Relaxed structures from a DFT study of ZrB2 (P6/mmm); AlB2-type structure, in shear on (10-10) along [-12-10]

They can include metastable forms, forms that only their symmetry keeps from distorting, and reference structures, such as a clean host or a free molecule. Many lattices were held, and may come from another functional.

The crystal (ZrB2), relaxed in r2SCAN with its shear strain held at 1.4% and its other strains free:
{"group": "P2/m", "cell": {"a": 3.149, "b": 3.551, "c": 3.168, "beta": 119.39}, "sites": [["B", "2n", 0.3333, 0.5, 0.6661], ["Zr", "1a", 0, 0, 0]]}

The crystal (ZrB2), relaxed in r2SCAN with its shear strain held at 3.5% and its other strains free:
{"group": "P2/m", "cell": {"a": 3.123, "b": 3.551, "c": 3.168, "beta": 118.46}, "sites": [["B", "2n", 0.3331, 0.5, 0.6653], ["Zr", "1a", 0, 0, 0]]}

The crystal (ZrB2), relaxed in r2SCAN with its shear strain held at 7% and its other strains free:
{"group": "P2/m", "cell": {"a": 3.084, "b": 3.55, "c": 3.171, "beta": 116.86}, "sites": [["B", "2n", 0.3322, 0.5, 0.6634], ["Zr", "1a", 0, 0, 0]]}

The crystal (ZrB2), relaxed in r2SCAN with its shear strain held at 10.5% and its other strains free:
{"group": "P2/m", "cell": {"a": 3.051, "b": 3.549, "c": 3.178, "beta": 115.24}, "sites": [["B", "2n", 0.3302, 0.5, 0.6608], ["Zr", "1a", 0, 0, 0]]}

The crystal (ZrB2), relaxed in r2SCAN with its shear strain held at 14% and its other strains free:
{"group": "P2/m", "cell": {"a": 3.026, "b": 3.542, "c": 3.191, "beta": 113.6}, "sites": [["B", "2n", 0.3266, 0.5, 0.6561], ["Zr", "1a", 0, 0, 0]]}

The crystal (ZrB2), relaxed in r2SCAN with its shear strain held at 21% and its other strains free:
{"group": "P2/m", "cell": {"a": 3.016, "b": 3.462, "c": 3.324, "beta": 111.1}, "sites": [["B", "2n", 0.3051, 0.5, 0.6232], ["Zr", "1a", 0, 0, 0]]}

The crystal (ZrB2), relaxed in r2SCAN with its shear strain held at 19.25% and its other strains free:
{"group": "P2/m", "cell": {"a": 3.011, "b": 3.495, "c": 3.269, "beta": 111.56}, "sites": [["B", "2n", 0.3124, 0.5, 0.6355], ["Zr", "1a", 0, 0, 0]]}

The crystal (ZrB2), relaxed in r2SCAN with its shear strain held at 17.5% and its other strains free:
{"group": "P2/m", "cell": {"a": 3.013, "b": 3.517, "c": 3.234, "beta": 112.17}, "sites": [["B", "2n", 0.3184, 0.5, 0.6446], ["Zr", "1a", 0, 0, 0]]}

The crystal (ZrB2), relaxed in PBEsol with its shear strain held at 1.4% and its other strains free:
{"group": "P2/m", "cell": {"a": 3.137, "b": 3.508, "c": 3.156, "beta": 119.39}, "sites": [["B", "2n", 0.3333, 0.5, 0.6664], ["Zr", "1a", 0, 0, 0]]}

The crystal (ZrB2), relaxed in PBEsol with its shear strain held at 3.5% and its other strains free:
{"group": "P2/m", "cell": {"a": 3.111, "b": 3.507, "c": 3.156, "beta": 118.46}, "sites": [["B", "2n", 0.3331, 0.5, 0.6659], ["Zr", "1a", 0, 0, 0]]}

The crystal (ZrB2), relaxed in PBEsol with its shear strain held at 7% and its other strains free:
{"group": "P2/m", "cell": {"a": 3.072, "b": 3.508, "c": 3.158, "beta": 116.85}, "sites": [["B", "2n", 0.3324, 0.5, 0.6647], ["Zr", "1a", 0, 0, 0]]}

The crystal (ZrB2), relaxed in PBEsol with its shear strain held at 10.5% and its other strains free:
{"group": "P2/m", "cell": {"a": 3.039, "b": 3.506, "c": 3.162, "beta": 115.2}, "sites": [["B", "2n", 0.3309, 0.5, 0.6629], ["Zr", "1a", 0, 0, 0]]}

The crystal (ZrB2), relaxed in PBEsol with its shear strain held at 14% and its other strains free:
{"group": "P2/m", "cell": {"a": 3.013, "b": 3.505, "c": 3.17, "beta": 113.52}, "sites": [["B", "2n", 0.3283, 0.5, 0.6602], ["Zr", "1a", 0, 0, 0]]}

The crystal (ZrB2), relaxed in PBEsol with its shear strain held at 17.5% and its other strains free:
{"group": "P2/m", "cell": {"a": 2.996, "b": 3.491, "c": 3.192, "beta": 111.91}, "sites": [["B", "2n", 0.323, 0.5, 0.6536], ["Zr", "1a", 0, 0, 0]]}

The crystal (ZrB2), relaxed in PBEsol with its shear strain held at 21% and its other strains free:
{"group": "P2/m", "cell": {"a": 2.987, "b": 3.461, "c": 3.241, "beta": 110.51}, "sites": [["B", "2n", 0.3132, 0.5, 0.6403], ["Zr", "1a", 0, 0, 0]]}

The crystal (ZrB2), relaxed in PBEsol with its shear strain held at 24.5% and its other strains free:
{"group": "P2/m", "cell": {"a": 2.997, "b": 3.397, "c": 3.338, "beta": 109.47}, "sites": [["B", "2n", 0.3004, 0.5, 0.6189], ["Zr", "1a", 0, 0, 0]]}

The crystal (ZrB2), relaxed in PBEsol with its shear strain held at 22.75% and its other strains free:
{"group": "P2/m", "cell": {"a": 2.991, "b": 3.431, "c": 3.285, "beta": 109.96}, "sites": [["B", "2n", 0.3066, 0.5, 0.6298], ["Zr", "1a", 0, 0, 0]]}

The crystal (ZrB2), relaxed in PBEsol with its shear strain held at 20.18% and its other strains free:
{"group": "P2/m", "cell": {"a": 2.988, "b": 3.47, "c": 3.226, "beta": 110.81}, "sites": [["B", "2n", 0.3161, 0.5, 0.6443], ["Zr", "1a", 0, 0, 0]]}

The crystal (ZrB2), relaxed in RPBE with its shear strain held at 1.4% and its other strains free:
{"group": "P2/m", "cell": {"a": 3.168, "b": 3.56, "c": 3.187, "beta": 119.39}, "sites": [["B", "2n", 0.3333, 0.5, 0.6662], ["Zr", "1a", 0, 0, 0]]}

The crystal (ZrB2), relaxed in RPBE with its shear strain held at 3.5% and its other strains free:
{"group": "P2/m", "cell": {"a": 3.142, "b": 3.56, "c": 3.188, "beta": 118.46}, "sites": [["B", "2n", 0.3331, 0.5, 0.6655], ["Zr", "1a", 0, 0, 0]]}

The crystal (ZrB2), relaxed in RPBE with its shear strain held at 7% and its other strains free:
{"group": "P2/m", "cell": {"a": 3.103, "b": 3.56, "c": 3.19, "beta": 116.86}, "sites": [["B", "2n", 0.3323, 0.5, 0.664], ["Zr", "1a", 0, 0, 0]]}

The crystal (ZrB2), relaxed in RPBE with its shear strain held at 10.5% and its other strains free:
{"group": "P2/m", "cell": {"a": 3.07, "b": 3.559, "c": 3.196, "beta": 115.23}, "sites": [["B", "2n", 0.3304, 0.5, 0.6617], ["Zr", "1a", 0, 0, 0]]}

The crystal (ZrB2), relaxed in RPBE with its shear strain held at 14% and its other strains free:
{"group": "P2/m", "cell": {"a": 3.045, "b": 3.554, "c": 3.206, "beta": 113.56}, "sites": [["B", "2n", 0.3274, 0.5, 0.6581], ["Zr", "1a", 0, 0, 0]]}

The crystal (ZrB2), relaxed in RPBE with its shear strain held at 17.5% and its other strains free:
{"group": "P2/m", "cell": {"a": 3.029, "b": 3.534, "c": 3.242, "beta": 112.06}, "sites": [["B", "2n", 0.3199, 0.5, 0.6481], ["Zr", "1a", 0, 0, 0]]}

The crystal (ZrB2), relaxed in RPBE with its shear strain held at 21% and its other strains free:
{"group": "P2/m", "cell": {"a": 3.029, "b": 3.486, "c": 3.317, "beta": 110.86}, "sites": [["B", "2n", 0.3078, 0.5, 0.6295], ["Zr", "1a", 0, 0, 0]]}

The crystal (ZrB2), relaxed in RPBE with its shear strain held at 18.41% and its other strains free:
{"group": "P2/m", "cell": {"a": 3.028, "b": 3.523, "c": 3.258, "beta": 111.72}, "sites": [["B", "2n", 0.3174, 0.5, 0.6443], ["Zr", "1a", 0, 0, 0]]}

The crystal (ZrB2), relaxed in RPBE with its shear strain held at 19.71% and its other strains free:
{"group": "P2/m", "cell": {"a": 3.026, "b": 3.511, "c": 3.28, "beta": 111.23}, "sites": [["B", "2n", 0.3135, 0.5, 0.6386], ["Zr", "1a", 0, 0, 0]]}

The crystal (ZrB2), relaxed in RPBE with its shear strain held at 20.36% and its other strains free:
{"group": "P2/m", "cell": {"a": 3.027, "b": 3.498, "c": 3.298, "beta": 111.05}, "sites": [["B", "2n", 0.3105, 0.5, 0.634], ["Zr", "1a", 0, 0, 0]]}

The crystal (ZrB2), relaxed in RPBE with its shear strain held at 19.11% and its other strains free:
{"group": "P2/m", "cell": {"a": 3.027, "b": 3.517, "c": 3.269, "beta": 111.45}, "sites": [["B", "2n", 0.3153, 0.5, 0.6412], ["Zr", "1a", 0, 0, 0]]}
